Relaxed point defects in In2Te5 (Cc)

Each is one defect in a periodic cell, named by the atoms that it adds and removes. Nearby atoms may have rearranged, and its site needn't be the most stable one. Unless it was free, the lattice is the bulk crystal's, which may come from another functional.

One interstitial Ga atom (GaIn16Te40, charge +3), loosely relaxed in r2SCAN+rVV10:
57
Lattice="-6.4995 8.3084 0.0331 -10.8324 -8.3084 0.0552 -4.541 0 13.6607" pbc="T T T"
Te -13 -5.17 1.025
Te -6.623 3.093 0.967
Te -8.4 -5.194 1.085
Te -10.757 3.213 1.352
In -15.167 -1.935 2.301
In -10.835 -1.927 2.309
In -6.473 -1.905 2.261
In -8.657 6.403 2.285
Te -4.324 -0.146 2.815
Te -17.312 -0.172 2.896
Te -13.005 -0.202 2.881
Te -8.676 -0.197 2.868
Te -10.91 -4.573 3.224
Te -13.04 3.802 3.255
Te -8.728 3.813 3.266
Te -4.541 3.811 3.287
Ga -13.109 -4.476 4.611
Te -8.919 -2.655 6.018
Te -6.714 5.642 5.992
Te -11.01 5.65 5.968
Te -6.68 1.799 6.229
Te -15.328 1.88 6.189
Te -10.848 1.859 6.187
Te -13.12 -6.592 6.294
Te -13.191 -2.533 6.327
In -13.075 0.261 6.631
In -4.594 -0.012 6.703
In -17.309 -0.036 6.776
In -8.782 -0.024 6.799
Te -12.98 5.109 8.071
Te -8.72 5.127 8.062
Te -10.769 -3.214 8.221
Te -15.34 -3.238 8.323
In -15.198 1.945 9.106
In -10.89 1.921 9.104
In -6.597 1.892 9.133
In -13.066 -6.331 9.24
Te -13.064 0.134 9.54
Te -4.381 0.159 9.573
Te -8.755 0.132 9.677
Te -17.394 0.2 9.654
Te -11.025 4.484 10.128
Te -17.58 -3.835 10.207
Te -8.762 -3.837 10.186
Te -13.236 -3.79 10.26
Te -8.98 2.622 12.723
Te -15.51 -5.697 12.773
Te -17.581 2.581 12.768
Te -13.297 2.611 12.796
Te -11.047 -1.761 13.037
Te -6.711 -1.762 13.027
Te -19.729 -1.788 13.089
Te -15.376 -1.823 13.088
In -17.535 -0.068 13.621
In -13.224 -0.05 13.631
In -8.872 -0.019 13.579
In -4.541 -0.014 13.575

One interstitial Ga atom (GaIn16Te40, charge +1), loosely relaxed in r2SCAN+rVV10:
57
Lattice="-6.4995 8.3084 0.0331 -10.8324 -8.3084 0.0552 -4.541 0 13.6607" pbc="T T T"
Te -6.472 3.252 1.035
Te -12.827 -5.073 1.089
Te -8.547 -5.036 1.184
Te -10.732 3.279 1.225
In -10.821 -1.86 2.306
In -15.123 -1.829 2.272
In -6.472 -1.847 2.277
In -8.631 6.442 2.273
Te -4.302 -0.096 2.816
Te -17.305 -0.108 2.879
Te -12.983 -0.082 2.858
Te -8.657 -0.105 2.86
Te -4.396 3.843 3.017
Te -10.956 -4.465 3.209
Te -8.716 3.85 3.217
Te -13.092 3.883 3.278
Te -8.948 -2.774 5.931
Te -6.779 5.631 5.905
Ga -15.373 -4.661 5.979
Te -13.172 -2.665 6.043
Te -10.999 5.556 5.962
Te -6.69 1.6 6.214
Te -13.118 -6.633 6.27
Te -15.278 1.706 6.318
Te -10.99 1.666 6.256
In -4.453 -0.122 6.744
In -8.876 -0.16 6.793
In -17.392 -0.085 6.861
In -13.141 -0.061 6.893
Te -8.741 5.063 8.028
Te -10.812 -3.273 8.071
Te -13.027 5.052 8.073
Te -15.163 -3.107 8.509
In -6.61 1.843 9.107
In -10.91 1.879 9.141
In -13.087 -6.46 9.17
In -15.237 1.873 9.208
Te -4.434 0.088 9.622
Te -8.764 0.088 9.677
Te -17.422 0.111 9.755
Te -13.065 0.123 9.768
Te -8.81 -3.84 10.116
Te -11.046 4.464 10.114
Te -17.552 -3.882 10.19
Te -13.143 -3.919 10.296
Te -15.407 -5.652 12.724
Te -9.03 2.675 12.654
Te -17.633 2.72 12.794
Te -13.366 2.671 12.754
Te -19.684 -1.685 13.044
Te -6.71 -1.69 13.016
Te -15.377 -1.697 13.078
Te -11.032 -1.682 13.059
In -15.353 -8.262 13.61
In -17.528 0.084 13.616
In -13.206 0.056 13.625
In -8.857 0.084 13.577

One interstitial Ga atom (GaIn16Te40, charge -1), loosely relaxed in r2SCAN+rVV10:
57
Lattice="-6.4995 8.3084 0.0331 -10.8324 -8.3084 0.0552 -4.541 0 13.6607" pbc="T T T"
Te -10.866 3.118 1.392
Te -8.589 -5.212 1.525
Te -6.593 3.149 1.472
Ga -12.939 -6.211 2.289
In -10.901 -2.057 2.315
In -8.728 6.353 2.313
In -6.55 -2.026 2.38
In -15.228 -1.997 2.493
Te -4.406 -0.194 2.815
Te -8.749 -0.274 2.89
Te -12.997 -0.247 2.926
Te -17.441 -0.132 2.875
Te -4.281 3.635 3.196
Te -10.894 -4.578 3.368
Te -8.858 3.865 3.466
Te -13.032 3.777 3.555
Te -6.601 5.764 5.932
Te -13.135 -2.561 5.979
Te -8.845 -2.54 5.974
Te -10.965 5.801 5.985
Te -13.061 -6.476 6.281
Te -15.227 1.81 6.321
Te -10.916 1.814 6.292
Te -6.61 1.864 6.254
In -4.423 0.12 6.75
In -8.73 0.067 6.837
In -13.058 0.044 6.857
In -17.389 0.064 6.868
Te -8.658 5.227 8.005
Te -15.17 -3.12 8.096
Te -10.84 -3.116 8.06
Te -13.013 5.221 8.058
In -13.044 -6.311 9.175
In -15.197 1.998 9.215
In -10.875 2.031 9.181
In -6.542 2.015 9.16
Te -4.386 0.224 9.626
Te -8.71 0.257 9.725
Te -17.369 0.234 9.756
Te -13.02 0.241 9.753
Te -17.47 -3.699 10.135
Te -13.138 -3.724 10.125
Te -8.812 -3.722 10.12
Te -10.99 4.634 10.091
Te -9.727 2.431 12.73
Te -14.767 -5.855 12.776
Te -6.739 -1.782 13.044
Te -17.589 2.528 12.986
Te -13.454 2.578 12.952
Te -15.413 -1.866 13.093
Te -11.128 -1.919 13.136
Te -19.687 -1.985 13.198
Te -6.768 2.758 13.187
In -8.975 -0.087 13.581
In -10.948 8.168 13.574
In -17.59 -0.133 13.71
In -13.256 -0.089 13.672

One interstitial Ga atom (GaIn16Te40, atomic moments summing to 0.6 μB), loosely relaxed in r2SCAN+rVV10:
57
Lattice="-6.4995 8.3084 0.0331 -10.8324 -8.3084 0.0552 -4.541 0 13.6607" pbc="T T T"
Te -6.696 3.144 1.39
Te -10.873 3.155 1.439
Te -8.543 -5.181 1.487
Ga -13.017 -5.872 2.232
In -10.876 -2.062 2.3
In -8.693 6.365 2.313
In -15.14 -2.016 2.351
In -6.523 -1.97 2.398
Te -4.34 -0.145 2.832
Te -12.993 -0.253 2.907
Te -8.747 -0.259 2.907
Te -17.332 -0.211 2.886
Te -4.392 3.691 3.251
Te -10.893 -4.596 3.381
Te -12.999 3.816 3.543
Te -8.828 3.874 3.468
Te -13.149 -2.584 6.014
Te -8.849 -2.578 5.977
Te -6.622 5.74 5.96
Te -10.969 5.767 5.991
Te -6.625 1.81 6.226
Te -13.07 -6.511 6.288
Te -15.235 1.781 6.349
Te -10.941 1.782 6.299
In -8.758 0.034 6.824
In -4.431 0.087 6.761
In -17.398 0.037 6.895
In -13.072 0.014 6.897
Te -8.699 5.186 8.009
Te -15.185 -3.148 8.099
Te -10.854 -3.141 8.09
Te -13.035 5.195 8.054
In -6.562 1.994 9.121
In -13.055 -6.326 9.182
In -15.208 1.975 9.235
In -10.885 1.99 9.185
Te -4.402 0.219 9.638
Te -8.712 0.218 9.707
Te -17.387 0.217 9.783
Te -13.035 0.215 9.788
Te -17.497 -3.734 10.135
Te -13.13 -3.739 10.136
Te -8.808 -3.742 10.132
Te -11.01 4.597 10.085
Te -9.686 2.443 12.713
Te -14.747 -5.834 12.782
Te -6.731 -1.757 13.045
Te -17.556 2.578 12.993
Te -13.447 2.581 12.956
Te -19.663 -1.929 13.118
Te -15.399 -1.868 13.087
Te -11.114 -1.906 13.166
Te -6.766 2.803 13.183
In -8.966 -0.08 13.597
In -10.949 8.197 13.584
In -17.543 -0.095 13.673
In -13.25 -0.088 13.682

One interstitial Ga atom (GaIn16Te40, charge +2, atomic moments summing to 0.6 μB), relaxed in r2SCAN+rVV10:
57
Lattice="-6.4995 8.3084 0.0331 -10.8324 -8.3084 0.0552 -4.541 0 13.6607" pbc="T T T"
Te -12.992 -5.197 1.009
Te -6.613 3.145 0.985
Te -8.431 -5.175 1.093
Te -10.766 3.172 1.285
In -15.172 -1.978 2.304
In -10.812 -1.964 2.306
In -6.479 -1.923 2.266
In -8.66 6.385 2.283
Te -4.328 -0.161 2.818
Te -12.998 -0.25 2.895
Te -17.309 -0.191 2.892
Te -8.675 -0.197 2.85
Te -10.825 -4.616 3.186
Te -4.545 3.741 3.221
Te -8.704 3.783 3.221
Te -13.088 3.787 3.251
Ga -13.081 -4.526 4.581
Te -8.92 -2.616 5.995
Te -6.68 5.634 5.982
Te -11.026 5.651 5.954
Te -13.251 -2.448 6.207
Te -6.648 1.787 6.23
Te -15.334 1.881 6.244
Te -10.855 1.884 6.229
Te -13.102 -6.674 6.317
In -4.578 -0.042 6.748
In -17.292 -0.06 6.833
In -8.786 0.006 6.797
In -13.07 0.279 6.788
Te -8.707 5.128 8.043
Te -10.837 -3.167 8.145
Te -13.022 5.121 8.076
Te -15.284 -3.22 8.262
In -6.59 1.918 9.131
In -10.88 1.967 9.14
In -13.057 -6.34 9.236
In -15.234 1.973 9.161
Te -4.39 0.17 9.609
Te -17.392 0.189 9.706
Te -13.072 0.221 9.688
Te -8.752 0.16 9.677
Te -8.823 -3.771 10.14
Te -11.033 4.535 10.131
Te -17.563 -3.809 10.185
Te -13.203 -3.782 10.234
Te -15.515 -5.722 12.734
Te -13.409 2.578 12.749
Te -8.956 2.63 12.729
Te -17.52 2.565 12.774
Te -11.047 -1.759 13.04
Te -6.722 -1.768 13.029
Te -19.715 -1.776 13.091
Te -15.378 -1.84 13.088
In -13.233 -0.05 13.614
In -8.876 -0.008 13.585
In -4.544 -0.024 13.575
In -17.517 -0.066 13.652
